Relaxed crystal structures

HfAl5 (Cmmm), relaxed in r2SCAN:
{"group": "Cmmm", "cell": {"a": 4.02, "b": 12.613, "c": 3.944}, "sites": [["Hf", "2a", 0, 0, 0], ["Al", "2c", 0.5, 0, 0.5], ["Al", "4i", 0, 0.3344, 0], ["Al", "4j", 0, 0.1706, 0.5]]}

HfAl4 (I4/m), relaxed in r2SCAN:
{"group": "I4/m", "cell": {"a": 6.644, "c": 3.86}, "sites": [["Hf", "2a", 0, 0, 0], ["Al", "8h", 0.1977, 0.3925, 0]]}

HfAl2 (Cmmm), relaxed in PBEsol:
{"group": "Cmmm", "cell": {"a": 12.542, "b": 4.013, "c": 4.118}, "sites": [["Hf", "4g", 0.3449, 0, 0], ["Al", "4h", 0.1725, 0, 0.5], ["Al", "2a", 0, 0, 0], ["Al", "2c", 0.5, 0, 0.5]]}

HfAl5 (P4/mmm), relaxed in r2SCAN:
{"group": "P4/mmm", "cell": {"a": 4.019, "c": 12.331}, "sites": [["Hf", "2g", 0, 0, 0.1626], ["Al", "2f", 0, 0.5, 0], ["Al", "2h", 0.5, 0.5, 0.1703], ["Al", "4i", 0, 0.5, 0.3362], ["Al", "1b", 0, 0, 0.5], ["Al", "1d", 0.5, 0.5, 0.5]]}

HfAl6 (Cmmm), relaxed in r2SCAN:
{"group": "Cmmm", "cell": {"a": 4.011, "b": 28.766, "c": 4.002}, "sites": [["Hf", "4i", 0, 0.07, 0], ["Al", "2b", 0.5, 0, 0], ["Al", "2d", 0, 0, 0.5], ["Al", "4j", 0, 0.4267, 0.5], ["Al", "4j", 0, 0.1452, 0.5], ["Al", "4i", 0, 0.3552, 0], ["Al", "4i", 0, 0.2157, 0], ["Al", "4j", 0, 0.2857, 0.5]]}
